Relaxed structures from a DFT study of an adatom of W on free-standing monolayer WS2 (2H) under 2% biaxial compression

They can include metastable forms and reference structures, such as a clean host or a free molecule. Learned potentials proposed many of the starting structures, and made any amorphous part.

A slab (S72W37, charge +2, net moment 4 μB), relaxed in r2SCAN+rVV10:
109
Lattice="18.6395 0 0 -9.3197 16.1423 0 0 0 19" pbc="T T F"
S 3.108 1.794 7.196
S 6.213 1.795 7.172
S 9.324 1.795 7.16
S 12.436 1.796 7.176
S 15.541 1.793 7.207
S -1.552 4.461 7.209
S 1.554 4.466 7.202
S 4.662 4.482 7.173
S 7.771 4.486 7.158
S 10.879 4.485 7.162
S 13.985 4.479 7.181
S -3.106 7.167 7.176
S -0.002 7.157 7.181
S 3.107 7.17 7.168
S 6.218 7.177 7.16
S 9.324 7.178 7.162
S 12.428 7.175 7.169
S -4.665 9.867 7.176
S -1.558 9.861 7.17
S 1.552 9.86 7.164
S 4.665 9.867 7.165
S 7.774 9.871 7.177
S 10.872 9.871 7.181
S -6.232 12.566 7.208
S -3.121 12.561 7.181
S -0.003 12.555 7.164
S 3.114 12.558 7.17
S 6.226 12.562 7.191
S 9.323 12.562 7.207
S -1.556 15.247 7.167
S 1.558 15.247 7.165
S -4.674 15.254 7.202
S 4.673 15.252 7.191
S 7.785 15.256 7.244
S 0.002 1.778 7.256
S -7.778 15.253 7.255
W 9.322 0.003 8.748
W 7.774 2.695 8.748
W 6.222 5.384 8.748
W 9.323 5.382 8.746
W 4.664 8.071 8.748
W -0.001 10.76 8.749
W 3.107 10.759 8.75
W 1.552 13.452 8.75
W 0.001 0 8.828
W 3.124 0.033 8.808
W 6.224 0.006 8.764
W 12.421 0.002 8.762
W 15.518 0.006 8.804
W 1.591 2.687 8.809
W 4.675 2.698 8.772
W 10.873 2.694 8.751
W 13.973 2.694 8.779
W 17.062 2.682 8.816
W 0.003 5.374 8.785
W 3.118 5.386 8.765
W 12.424 5.382 8.756
W 15.527 5.383 8.773
W -1.554 8.069 8.76
W 1.555 8.069 8.755
W 7.77 8.068 8.751
W 10.873 8.068 8.756
W 13.978 8.07 8.758
W -3.108 10.761 8.76
W 6.213 10.755 8.763
W 9.32 10.753 8.78
W 12.426 10.754 8.773
W 7.765 13.436 8.805
W 10.855 13.434 8.816
W -4.663 13.456 8.784
W -1.554 13.453 8.754
W 4.659 13.451 8.77
S 6.239 1.802 10.347
S 9.322 1.796 10.335
S 12.407 1.795 10.349
S 4.681 4.501 10.347
S 7.775 4.488 10.333
S 10.869 4.486 10.337
S -3.109 7.183 10.349
S 3.114 7.185 10.341
S 6.217 7.174 10.335
S 9.32 7.169 10.337
S 12.425 7.173 10.343
S 7.759 9.847 10.35
S -4.653 9.857 10.349
S -1.55 9.866 10.341
S 1.553 9.865 10.336
S 4.653 9.857 10.339
S 3.096 12.548 10.34
S -3.096 12.552 10.35
S 0.001 12.553 10.335
S -1.539 15.246 10.341
S 1.544 15.242 10.338
S 3.153 1.819 10.39
S 15.498 1.798 10.391
S 0.018 1.888 10.446
S -1.568 4.51 10.373
S 1.578 4.514 10.369
S 13.966 4.495 10.356
S 0.003 7.184 10.35
S 10.877 9.846 10.356
S -6.196 12.529 10.373
S 6.189 12.529 10.364
S 9.307 12.522 10.391
S -7.674 15.213 10.444
S 4.625 15.237 10.364
S 7.686 15.2 10.433
S -4.62 15.25 10.369
W 0.07 0.038 11.842

A slab (S72W37, charge +2), relaxed in r2SCAN+rVV10:
109
Lattice="18.6395 0 0 -9.3197 16.1423 0 0 0 19" pbc="T T F"
S 0.02 1.782 7.241
S 6.215 1.793 7.247
S 9.318 1.793 7.246
S 15.514 1.783 7.239
S -1.553 4.506 7.24
S 1.559 4.486 7.24
S 4.661 4.484 7.246
S 7.767 4.483 7.241
S 10.873 4.484 7.245
S 13.974 4.487 7.24
S 3.108 7.174 7.244
S 6.214 7.174 7.237
S 9.32 7.174 7.237
S 12.426 7.174 7.245
S -4.66 9.866 7.246
S 1.554 9.866 7.244
S 4.66 9.864 7.238
S 7.767 9.864 7.236
S 10.874 9.864 7.24
S -6.211 12.554 7.246
S -3.106 12.555 7.249
S 0 12.555 7.247
S 3.105 12.554 7.244
S 6.214 12.554 7.243
S 9.321 12.554 7.244
S -1.553 15.246 7.249
S 7.767 15.239 7.239
S 3.113 1.793 7.255
S 12.42 1.793 7.253
S -3.109 7.18 7.253
S 0.003 7.179 7.253
S -1.553 9.862 7.251
S -7.762 15.24 7.254
S -4.662 15.247 7.253
S 1.555 15.247 7.251
S 4.656 15.241 7.252
W 3.107 0 8.843
W 6.214 0.001 8.836
W 9.319 0.001 8.835
W 12.427 0 8.84
W -1.553 2.69 8.771
W 1.566 2.709 8.842
W 4.668 2.693 8.836
W 7.767 2.693 8.832
W 10.866 2.693 8.834
W 13.967 2.709 8.84
W 0.024 5.382 8.841
W 3.112 5.384 8.836
W 6.216 5.384 8.827
W 9.318 5.384 8.827
W 12.422 5.383 8.836
W 15.51 5.382 8.841
W -1.553 8.071 8.84
W 1.56 8.076 8.833
W 4.664 8.072 8.826
W 7.767 8.071 8.823
W 10.87 8.072 8.826
W 13.974 8.076 8.834
W -3.107 10.761 8.834
W 0.002 10.761 8.833
W 3.109 10.76 8.828
W 6.215 10.757 8.825
W 9.319 10.757 8.826
W 12.425 10.76 8.83
W 4.659 13.444 8.832
W 7.767 13.446 8.835
W 10.874 13.444 8.834
W -4.66 13.45 8.835
W -1.553 13.452 8.834
W 1.554 13.45 8.833
W 6.224 16.121 8.84
W 9.31 16.121 8.841
S 0.011 1.786 10.396
S 3.124 1.795 10.425
S 6.219 1.795 10.421
S 9.315 1.795 10.42
S 12.41 1.794 10.423
S 15.521 1.786 10.395
S -1.553 4.497 10.396
S 1.569 4.494 10.432
S 4.671 4.489 10.419
S 7.767 4.488 10.415
S 10.863 4.488 10.418
S 13.965 4.493 10.432
S -3.115 7.188 10.423
S 0.011 7.189 10.423
S 3.116 7.182 10.417
S 6.217 7.177 10.412
S 9.317 7.177 10.412
S 12.418 7.181 10.418
S -4.663 9.869 10.419
S -1.552 9.869 10.421
S 1.558 9.869 10.418
S 4.664 9.863 10.412
S 7.767 9.861 10.411
S 10.87 9.863 10.413
S -6.211 12.549 10.42
S 3.106 12.549 10.417
S 6.212 12.543 10.416
S 9.321 12.543 10.417
S -3.106 12.555 10.421
S 0.001 12.555 10.419
S -7.759 15.229 10.424
S -4.656 15.243 10.423
S -1.552 15.245 10.421
S 1.551 15.243 10.421
S 4.653 15.229 10.422
S 7.766 15.226 10.431
W -1.554 2.689 11.764

A slab (S72W37, charge +2, net moment 2 μB), relaxed in r2SCAN+rVV10:
109
Lattice="18.6395 0 0 -9.3197 16.1423 0 0 0 19" pbc="T T F"
S -0.004 1.792 7.226
S 3.113 1.797 7.189
S 6.215 1.794 7.189
S 9.323 1.795 7.186
S 12.431 1.797 7.199
S 15.534 1.797 7.211
S -1.555 4.473 7.222
S 1.551 4.479 7.209
S 4.661 4.485 7.19
S 7.77 4.486 7.183
S 10.877 4.486 7.189
S 13.982 4.482 7.205
S -3.107 7.17 7.204
S -0.003 7.164 7.205
S 3.105 7.173 7.192
S 6.216 7.176 7.187
S 9.323 7.177 7.19
S 12.428 7.175 7.197
S -4.663 9.865 7.204
S -1.557 9.862 7.199
S 1.552 9.862 7.194
S 4.662 9.865 7.193
S 7.772 9.867 7.201
S 10.873 9.867 7.206
S -6.223 12.557 7.222
S -3.116 12.557 7.205
S -0.002 12.554 7.194
S 3.113 12.558 7.198
S 6.222 12.555 7.212
S 9.323 12.554 7.214
S -7.768 15.241 7.226
S -4.664 15.245 7.208
S -1.554 15.244 7.19
S 1.555 15.246 7.191
S 7.759 15.24 7.223
S 4.664 15.252 7.211
W 3.113 0.035 8.795
W 6.22 0.004 8.78
W 9.319 0.002 8.774
W 12.418 0.004 8.785
W 15.521 0.022 8.807
W 1.586 2.677 8.797
W 4.669 2.695 8.783
W 7.771 2.694 8.771
W 10.871 2.693 8.777
W 13.974 2.694 8.798
W 17.067 2.682 8.821
W 0 5.374 8.8
W 3.114 5.383 8.781
W 6.219 5.382 8.772
W 9.321 5.381 8.773
W 12.423 5.381 8.783
W 15.528 5.382 8.796
W -1.554 8.069 8.788
W 1.555 8.069 8.782
W 4.662 8.069 8.776
W 7.768 8.067 8.778
W 10.873 8.067 8.784
W 13.978 8.069 8.787
W -3.108 10.761 8.788
W 0 10.761 8.78
W 3.107 10.76 8.779
W 6.213 10.752 8.787
W 9.32 10.754 8.8
W 12.426 10.755 8.797
W 7.778 13.431 8.811
W 10.859 13.438 8.822
W -4.665 13.453 8.799
W -1.554 13.453 8.781
W 1.553 13.453 8.779
W 4.662 13.453 8.793
W 9.316 16.139 8.77
S 0.02 1.824 10.417
S 3.134 1.809 10.388
S 6.228 1.799 10.363
S 9.318 1.796 10.36
S 12.41 1.796 10.372
S 15.51 1.803 10.401
S -1.562 4.499 10.39
S 1.571 4.493 10.374
S 4.672 4.493 10.364
S 7.769 4.485 10.358
S 10.867 4.485 10.364
S 13.968 4.492 10.379
S -3.108 7.18 10.376
S 0.004 7.178 10.374
S 3.111 7.177 10.365
S 6.215 7.171 10.361
S 9.318 7.167 10.365
S 12.424 7.172 10.371
S 7.761 9.848 10.374
S 10.876 9.849 10.38
S -4.655 9.859 10.376
S -1.55 9.866 10.371
S 1.554 9.864 10.365
S 4.655 9.856 10.366
S -6.202 12.538 10.391
S 6.198 12.533 10.38
S 9.318 12.53 10.403
S -3.101 12.556 10.374
S 0 12.555 10.365
S 3.1 12.551 10.368
S -7.725 15.246 10.416
S -1.548 15.248 10.364
S 1.544 15.245 10.365
S 4.634 15.244 10.378
S 7.721 15.221 10.401
S -4.642 15.255 10.373
W 0.007 0 11.817

A slab (S72W37, charge +2, net moment 4 μB), relaxed in r2SCAN+rVV10:
109
Lattice="18.6395 0 0 -9.3197 16.1423 0 0 0 19" pbc="T T F"
S -0.002 1.78 7.248
S 3.098 1.792 7.2
S 6.203 1.796 7.17
S 9.314 1.796 7.153
S 12.426 1.796 7.164
S 15.531 1.794 7.189
S -1.555 4.467 7.194
S 1.552 4.462 7.201
S 4.654 4.479 7.174
S 7.76 4.486 7.154
S 10.868 4.487 7.15
S 13.977 4.483 7.164
S -3.107 7.171 7.16
S 0.001 7.158 7.173
S 3.106 7.168 7.168
S 6.211 7.175 7.161
S 9.315 7.179 7.154
S 12.422 7.178 7.153
S -4.666 9.869 7.159
S -1.553 9.862 7.157
S 1.558 9.862 7.162
S 4.665 9.868 7.168
S 7.768 9.872 7.174
S 10.866 9.872 7.17
S -6.228 12.564 7.186
S -3.115 12.56 7.163
S 0.002 12.557 7.157
S 3.121 12.562 7.174
S 6.231 12.567 7.201
S 9.316 12.563 7.201
S -1.56 15.248 7.159
S 1.556 15.248 7.16
S -7.786 15.257 7.238
S -4.675 15.253 7.186
S 4.674 15.255 7.195
S 7.777 15.254 7.248
W 9.317 0.003 8.741
W 7.766 2.694 8.744
W 10.865 2.696 8.74
W 6.215 5.382 8.749
W 9.316 5.383 8.738
W 12.417 5.385 8.74
W -1.556 8.07 8.747
W 7.766 8.069 8.749
W 10.87 8.069 8.744
W 13.975 8.072 8.741
W -3.107 10.761 8.743
W 0 10.761 8.742
W -1.553 13.453 8.743
W 1.553 13.454 8.747
W -0.002 0.001 8.821
W 3.118 0.007 8.799
W 6.217 0.003 8.756
W 12.415 0.007 8.757
W 15.515 0.034 8.802
W 1.578 2.683 8.809
W 4.666 2.694 8.773
W 13.964 2.699 8.764
W 17.048 2.689 8.802
W -0.003 5.375 8.777
W 3.112 5.384 8.766
W 15.521 5.387 8.757
W 1.554 8.07 8.752
W 4.661 8.071 8.75
W 3.108 10.762 8.752
W 6.213 10.755 8.766
W 9.319 10.754 8.773
W 12.426 10.757 8.757
W 7.785 13.434 8.809
W 10.873 13.438 8.799
W -4.661 13.452 8.764
W 4.663 13.457 8.777
S 6.232 1.796 10.343
S 9.317 1.796 10.327
S 12.4 1.803 10.339
S 4.673 4.496 10.349
S 7.771 4.487 10.33
S 10.865 4.489 10.325
S 13.958 4.502 10.339
S -3.115 7.186 10.333
S -0.003 7.185 10.342
S 3.109 7.184 10.341
S 6.215 7.173 10.335
S 9.319 7.169 10.33
S 12.423 7.175 10.327
S 7.762 9.847 10.349
S 10.88 9.847 10.343
S -4.654 9.858 10.332
S -1.553 9.866 10.328
S 1.549 9.867 10.333
S 4.652 9.857 10.342
S -3.097 12.549 10.334
S -0.001 12.554 10.328
S 3.095 12.552 10.342
S -1.545 15.243 10.332
S 1.539 15.246 10.333
S 3.141 1.8 10.384
S 15.486 1.821 10.383
S -0.018 1.888 10.436
S -1.578 4.516 10.361
S 1.567 4.512 10.366
S -6.19 12.531 10.359
S 6.196 12.529 10.366
S 9.331 12.522 10.385
S -7.695 15.204 10.427
S -4.628 15.238 10.359
S 7.676 15.214 10.435
S 4.62 15.251 10.362
W 18.55 0.052 11.85

A slab (S72W37, net moment 6 μB), relaxed in r2SCAN+rVV10:
109
Lattice="18.6395 0 0 -9.3197 16.1423 0 0 0 19" pbc="T T F"
S 3.101 1.789 7.135
S 6.208 1.792 7.113
S 9.321 1.793 7.104
S 12.433 1.793 7.113
S 15.54 1.79 7.135
S -1.552 4.471 7.126
S 1.552 4.471 7.126
S 4.657 4.479 7.113
S 7.766 4.482 7.103
S 10.875 4.483 7.103
S 13.983 4.479 7.113
S -3.106 7.171 7.108
S 0 7.166 7.112
S 3.106 7.17 7.108
S 6.213 7.174 7.104
S 9.32 7.175 7.103
S 12.427 7.174 7.105
S -4.663 9.867 7.108
S -1.554 9.864 7.105
S 1.555 9.864 7.105
S 4.663 9.867 7.108
S 7.769 9.869 7.113
S 10.871 9.869 7.113
S -6.223 12.562 7.127
S -3.113 12.559 7.112
S 0.001 12.556 7.105
S 3.114 12.559 7.112
S 6.223 12.562 7.126
S 9.32 12.561 7.134
S -1.556 15.246 7.108
S 1.557 15.246 7.108
S -4.671 15.25 7.127
S 4.672 15.25 7.127
S 0.001 1.771 7.178
S -7.785 15.255 7.178
S 7.786 15.256 7.178
W 3.116 0.005 8.73
W 6.217 0 8.7
W 9.321 0 8.69
W 12.424 0.001 8.7
W 15.525 0.005 8.73
W 1.564 2.695 8.73
W 4.665 2.692 8.706
W 7.768 2.69 8.691
W 10.873 2.691 8.691
W 13.976 2.693 8.706
W 17.077 2.696 8.73
W -3.109 5.383 8.7
W 0 5.38 8.708
W 3.109 5.383 8.7
W 6.215 5.381 8.69
W 9.32 5.38 8.687
W 12.425 5.381 8.691
W -4.66 8.071 8.691
W -1.553 8.071 8.692
W 1.554 8.071 8.692
W 4.66 8.07 8.69
W 7.767 8.069 8.69
W 10.873 8.069 8.691
W -6.212 10.758 8.7
W -3.106 10.761 8.692
W 0 10.761 8.689
W 3.107 10.761 8.692
W 6.213 10.757 8.7
W 9.32 10.755 8.706
W 7.767 13.44 8.73
W 10.873 13.44 8.73
W -4.661 13.452 8.708
W -1.552 13.451 8.692
W 1.554 13.452 8.692
W 4.661 13.452 8.708
W 0.001 -0.001 8.776
S 3.126 1.804 10.311
S 6.224 1.796 10.284
S 9.321 1.794 10.275
S 12.417 1.796 10.284
S 15.515 1.804 10.311
S -1.561 4.505 10.299
S 1.562 4.505 10.299
S 4.668 4.491 10.283
S 7.769 4.485 10.273
S 10.871 4.485 10.274
S 13.972 4.491 10.284
S -3.108 7.18 10.279
S 0 7.181 10.281
S 3.109 7.18 10.278
S 6.214 7.173 10.275
S 9.32 7.17 10.273
S 12.426 7.174 10.275
S -4.656 9.86 10.279
S -1.552 9.865 10.275
S 1.552 9.865 10.275
S 4.656 9.86 10.278
S 7.764 9.853 10.284
S 10.875 9.854 10.284
S -6.199 12.537 10.299
S 6.199 12.537 10.299
S 9.32 12.533 10.311
S -3.1 12.551 10.281
S 0.001 12.553 10.275
S 3.101 12.551 10.281
S -4.637 15.241 10.299
S -1.546 15.244 10.279
S 1.548 15.244 10.279
S 4.638 15.242 10.299
S 0.001 1.875 10.379
S -7.696 15.204 10.378
S 7.696 15.204 10.379
W 0.001 0 11.897

A slab (S72W37, net moment 6 μB), relaxed in r2SCAN+rVV10:
109
Lattice="18.6395 0 0 -9.3197 16.1423 0 0 0 19" pbc="T T F"
S -0.005 1.791 6.995
S 3.108 1.793 6.971
S 6.215 1.792 6.968
S 9.321 1.792 6.969
S 12.427 1.793 6.973
S 15.539 1.791 6.997
S -1.553 4.475 6.987
S 1.553 4.485 6.972
S 4.66 4.484 6.968
S 7.767 4.483 6.966
S 10.875 4.483 6.97
S 13.98 4.485 6.974
S -3.105 7.169 6.977
S -0.002 7.17 6.976
S 3.105 7.175 6.968
S 6.213 7.174 6.965
S 9.321 7.174 6.966
S 12.428 7.175 6.97
S -4.659 9.864 6.972
S -1.553 9.863 6.973
S 1.553 9.865 6.971
S 4.658 9.865 6.968
S 7.767 9.864 6.967
S 10.875 9.864 6.968
S -6.216 12.558 6.975
S -3.107 12.555 6.972
S 0.002 12.556 6.972
S 3.11 12.559 6.975
S 6.213 12.555 6.97
S 9.321 12.554 6.97
S -7.774 15.25 6.984
S -4.664 15.246 6.975
S -1.553 15.245 6.971
S 1.559 15.247 6.976
S 4.669 15.25 6.985
S 7.767 15.252 6.994
W 0.002 -0.001 8.582
W 3.105 0.002 8.563
W 6.214 0 8.556
W 9.32 0 8.556
W 12.429 0.002 8.564
W 15.533 -0.001 8.583
W -1.552 2.692 8.585
W 1.564 2.696 8.553
W 4.664 2.69 8.554
W 7.767 2.69 8.553
W 10.871 2.69 8.556
W 13.97 2.696 8.556
W 0.002 5.378 8.565
W 3.109 5.383 8.554
W 6.215 5.381 8.551
W 9.319 5.381 8.552
W 12.425 5.383 8.557
W 15.532 5.378 8.566
W -4.66 8.071 8.558
W -1.553 8.071 8.56
W 1.554 8.071 8.556
W 4.66 8.071 8.552
W 7.767 8.07 8.551
W 10.873 8.071 8.553
W -6.213 10.761 8.556
W -3.106 10.761 8.557
W 0 10.761 8.557
W 3.107 10.761 8.555
W 6.212 10.758 8.553
W 9.321 10.758 8.553
W 7.767 13.44 8.551
W -4.66 13.452 8.558
W -1.553 13.452 8.557
W 1.554 13.452 8.559
W 4.664 13.452 8.562
W 10.87 13.452 8.562
S 3.115 1.799 10.144
S 6.216 1.794 10.139
S 9.318 1.794 10.14
S 12.42 1.798 10.146
S 1.562 4.487 10.145
S 4.664 4.486 10.137
S 7.766 4.485 10.137
S 10.87 4.486 10.139
S 13.972 4.487 10.147
S -3.108 7.176 10.145
S 0.002 7.176 10.144
S 3.109 7.176 10.139
S 6.214 7.174 10.136
S 9.319 7.174 10.137
S 12.424 7.176 10.141
S -4.66 9.865 10.142
S -1.553 9.866 10.143
S 1.554 9.865 10.141
S 4.66 9.862 10.139
S 7.767 9.861 10.136
S 10.873 9.862 10.139
S 6.215 12.546 10.143
S 9.319 12.546 10.143
S -6.213 12.553 10.143
S -3.106 12.555 10.142
S 0 12.555 10.142
S 3.107 12.553 10.143
S -4.657 15.246 10.143
S -1.553 15.246 10.141
S 1.552 15.246 10.144
S 0.006 1.796 10.188
S 15.529 1.795 10.188
S -1.552 4.493 10.161
S -7.758 15.24 10.158
S 4.653 15.24 10.158
S 7.767 15.238 10.186
W 17.096 0.89 12.035

A slab (S72W37, net moment 4 μB), relaxed in r2SCAN+rVV10:
109
Lattice="18.6395 0 0 -9.3197 16.1423 0 0 0 19" pbc="T T F"
S 6.2 1.795 7.245
S 9.314 1.795 7.223
S 12.428 1.794 7.226
S 15.536 1.792 7.247
S -1.547 4.475 7.243
S 7.759 4.485 7.231
S 10.868 4.487 7.221
S 13.98 4.482 7.226
S -3.105 7.173 7.223
S 0.005 7.163 7.236
S 3.109 7.166 7.241
S 6.212 7.175 7.239
S 9.315 7.18 7.231
S 12.422 7.178 7.223
S -4.663 9.869 7.228
S -1.552 9.864 7.225
S 1.559 9.861 7.231
S 4.668 9.866 7.241
S 10.865 9.875 7.245
S -3.117 12.561 7.237
S 0.001 12.554 7.225
S 3.119 12.556 7.236
S -1.559 15.245 7.228
S 1.555 15.244 7.223
S 4.67 15.244 7.243
S 0.002 1.76 7.318
S 3.1 1.778 7.285
S 1.555 4.458 7.265
S 4.653 4.474 7.252
S 7.772 9.875 7.252
S -6.229 12.571 7.269
S 6.236 12.566 7.265
S 9.33 12.568 7.285
S -7.788 15.258 7.346
S -4.681 15.251 7.269
S 7.797 15.26 7.318
W 6.223 0 8.827
W 9.321 0 8.807
W 12.42 0.001 8.813
W 15.512 0.018 8.847
W 7.767 2.692 8.816
W 10.869 2.692 8.806
W 13.972 2.695 8.821
W 17.06 2.699 8.847
W -0.001 5.377 8.834
W 3.107 5.382 8.836
W 6.213 5.381 8.825
W 9.318 5.382 8.811
W 12.422 5.383 8.806
W 15.528 5.385 8.814
W -4.66 8.07 8.807
W -1.552 8.07 8.811
W 1.555 8.07 8.82
W 4.66 8.071 8.825
W 7.766 8.071 8.825
W 10.872 8.07 8.817
W -6.209 10.752 8.827
W -3.103 10.759 8.813
W 0.002 10.76 8.81
W 3.108 10.76 8.82
W 6.212 10.76 8.837
W -4.657 13.45 8.846
W -1.55 13.45 8.813
W 1.554 13.451 8.811
W 4.662 13.454 8.834
W 0 0 8.928
W 3.118 0.007 8.89
W 1.567 2.68 8.87
W 4.662 2.689 8.85
W 9.322 10.76 8.851
W 7.781 13.444 8.871
W 10.872 13.438 8.89
S 6.231 1.794 10.416
S 9.323 1.793 10.394
S 12.413 1.797 10.397
S 15.505 1.809 10.431
S -1.572 4.509 10.416
S 1.556 4.501 10.43
S 4.667 4.493 10.421
S 7.772 4.484 10.402
S 10.872 4.484 10.392
S 13.969 4.493 10.397
S -3.109 7.179 10.395
S -0.003 7.181 10.405
S 3.106 7.182 10.412
S 6.214 7.174 10.409
S 9.322 7.169 10.402
S 12.428 7.171 10.394
S 10.882 9.849 10.416
S -4.649 9.853 10.4
S -1.55 9.863 10.395
S 1.551 9.866 10.401
S 4.653 9.861 10.412
S 7.762 9.853 10.422
S -6.183 12.513 10.435
S -3.09 12.545 10.408
S 6.199 12.544 10.431
S 0.003 12.552 10.395
S 3.099 12.554 10.405
S -4.609 15.24 10.434
S -1.538 15.241 10.4
S 1.547 15.245 10.395
S 4.629 15.249 10.416
S 3.123 1.807 10.466
S -0.039 1.885 10.524
S 9.316 12.534 10.466
S 7.667 15.233 10.523
S -7.534 15.111 10.682
W -9.227 16.088 11.779

A slab (S72W37, charge +1, net moment 5 μB), relaxed in r2SCAN+rVV10:
109
Lattice="18.6395 0 0 -9.3197 16.1423 0 0 0 19" pbc="T T F"
S 3.101 1.791 7.219
S 6.207 1.795 7.19
S 9.32 1.795 7.178
S 12.433 1.795 7.19
S 15.539 1.791 7.219
S -1.552 4.468 7.209
S 1.552 4.468 7.209
S 4.658 4.478 7.191
S 7.766 4.484 7.178
S 10.874 4.484 7.178
S 13.982 4.478 7.191
S -3.106 7.169 7.183
S 0 7.164 7.188
S 3.107 7.17 7.183
S 6.215 7.174 7.179
S 9.32 7.176 7.179
S 12.425 7.174 7.179
S -4.664 9.867 7.183
S -1.555 9.864 7.179
S 1.555 9.864 7.178
S 4.664 9.867 7.183
S 7.771 9.871 7.193
S 10.869 9.871 7.193
S -6.226 12.564 7.212
S -3.116 12.56 7.189
S 0 12.557 7.178
S 3.116 12.56 7.189
S 6.227 12.564 7.212
S 9.32 12.563 7.223
S -1.556 15.247 7.181
S 1.557 15.247 7.181
S -4.673 15.252 7.209
S 4.673 15.251 7.209
S 0 1.764 7.279
S -7.788 15.258 7.28
S 7.789 15.258 7.28
W 3.125 0.015 8.818
W 6.221 0.003 8.777
W 9.32 0.002 8.764
W 12.419 0.002 8.777
W 15.515 0.015 8.818
W 1.572 2.698 8.819
W 4.668 2.694 8.789
W 7.769 2.693 8.766
W 10.871 2.693 8.766
W 13.973 2.694 8.789
W 17.068 2.698 8.818
W 0 5.38 8.788
W 3.111 5.385 8.778
W 6.217 5.382 8.767
W 9.32 5.381 8.762
W 12.424 5.382 8.767
W 15.529 5.385 8.778
W -4.661 8.07 8.766
W -1.554 8.071 8.767
W 1.554 8.071 8.767
W 4.661 8.07 8.766
W 7.767 8.068 8.768
W 10.873 8.068 8.768
W -3.106 10.76 8.767
W 0 10.761 8.762
W 3.107 10.76 8.767
W 6.212 10.755 8.78
W 9.32 10.755 8.792
W 12.428 10.755 8.78
W 7.769 13.432 8.824
W 10.87 13.432 8.824
W -4.659 13.452 8.79
W -1.552 13.452 8.766
W 1.553 13.452 8.766
W 4.66 13.452 8.79
W -9.319 16.138 8.883
S -1.55 9.866 10.35
S 1.551 9.866 10.35
S 0 12.553 10.349
S 3.133 1.811 10.4
S 6.231 1.797 10.363
S 9.32 1.795 10.35
S 12.409 1.797 10.363
S 15.507 1.81 10.4
S -1.565 4.515 10.38
S 1.566 4.515 10.381
S 4.672 4.496 10.363
S 7.771 4.486 10.35
S 10.869 4.486 10.35
S 13.968 4.496 10.363
S -3.109 7.183 10.355
S 0 7.186 10.358
S 3.109 7.183 10.355
S 6.214 7.174 10.352
S 9.32 7.169 10.351
S 12.426 7.174 10.352
S 7.761 9.849 10.365
S 10.879 9.848 10.365
S -4.652 9.857 10.356
S 4.653 9.857 10.355
S -6.19 12.526 10.382
S -3.095 12.549 10.358
S 3.096 12.549 10.358
S 6.19 12.526 10.382
S 9.32 12.525 10.403
S -4.622 15.243 10.38
S -1.543 15.244 10.354
S 1.543 15.244 10.354
S 4.623 15.242 10.38
S 0 1.902 10.464
S -7.649 15.184 10.472
S 7.652 15.185 10.471
W 9.326 16.091 11.822

A slab (S72W37, charge +1, net moment 5 μB), relaxed in r2SCAN+rVV10:
109
Lattice="18.6395 0 0 -9.3197 16.1423 0 0 0 19" pbc="T T F"
S 3.1 1.804 7.216
S 6.206 1.809 7.187
S 9.319 1.809 7.174
S 12.432 1.81 7.186
S 15.538 1.805 7.214
S -1.552 4.484 7.205
S 1.552 4.483 7.207
S 4.657 4.493 7.186
S 7.765 4.498 7.173
S 10.873 4.498 7.172
S 13.982 4.493 7.185
S -3.107 7.185 7.176
S 0 7.177 7.184
S 3.106 7.185 7.177
S 6.214 7.188 7.173
S 9.319 7.19 7.172
S 12.425 7.189 7.173
S -4.664 9.882 7.176
S -1.555 9.878 7.173
S 1.555 9.878 7.173
S 4.664 9.882 7.176
S 7.77 9.884 7.185
S 10.869 9.884 7.184
S -6.225 12.579 7.201
S -3.116 12.575 7.182
S 0 12.572 7.173
S 3.116 12.575 7.182
S 6.225 12.579 7.202
S 9.319 12.576 7.212
S -4.674 15.267 7.204
S -1.558 15.263 7.178
S 1.557 15.263 7.177
S 4.674 15.267 7.203
S 0 1.786 7.274
S -7.79 15.275 7.272
S 7.792 15.276 7.272
W 3.122 0.025 8.816
W 6.219 0.017 8.774
W 9.32 0.016 8.76
W 12.421 0.017 8.773
W 15.517 0.026 8.814
W 1.574 2.711 8.817
W 4.665 2.709 8.785
W 7.769 2.707 8.762
W 10.87 2.707 8.762
W 13.973 2.71 8.784
W 17.063 2.711 8.815
W -3.113 5.401 8.772
W 0 5.395 8.786
W 3.112 5.401 8.773
W 6.216 5.397 8.762
W 9.319 5.396 8.757
W 12.423 5.397 8.761
W -4.662 8.086 8.759
W -1.554 8.086 8.761
W 1.554 8.087 8.762
W 4.661 8.086 8.759
W 7.767 8.083 8.761
W 10.872 8.083 8.76
W -6.212 10.77 8.771
W -3.107 10.775 8.76
W 0 10.777 8.756
W 3.107 10.776 8.761
W 6.212 10.771 8.772
W 9.32 10.769 8.783
W 7.769 13.447 8.81
W 10.87 13.445 8.81
W -4.66 13.467 8.782
W -1.553 13.467 8.761
W 1.553 13.467 8.761
W 4.66 13.467 8.782
W 0.002 0.02 8.875
S 9.32 1.809 10.346
S 7.771 4.501 10.345
S 10.869 4.502 10.345
S -3.111 7.2 10.349
S 3.11 7.2 10.35
S 6.214 7.189 10.346
S 9.32 7.185 10.345
S 12.425 7.189 10.345
S -4.654 9.873 10.348
S -1.552 9.881 10.343
S 1.551 9.881 10.344
S 4.654 9.873 10.349
S 0 12.568 10.344
S -1.544 15.258 10.349
S 1.544 15.258 10.349
S 3.134 1.821 10.397
S 6.229 1.812 10.358
S 12.41 1.812 10.358
S 15.504 1.821 10.395
S -1.571 4.533 10.375
S 1.569 4.533 10.376
S 4.671 4.512 10.359
S 13.967 4.512 10.358
S 0 7.202 10.353
S 7.761 9.864 10.357
S 10.878 9.864 10.356
S -6.193 12.542 10.373
S 6.193 12.544 10.373
S 9.319 12.54 10.392
S -3.097 12.564 10.352
S 3.097 12.564 10.351
S -4.625 15.254 10.376
S 4.627 15.255 10.375
S -0.003 1.948 10.47
S -7.669 15.199 10.458
S 7.675 15.206 10.456
W 0.017 0.08 11.828
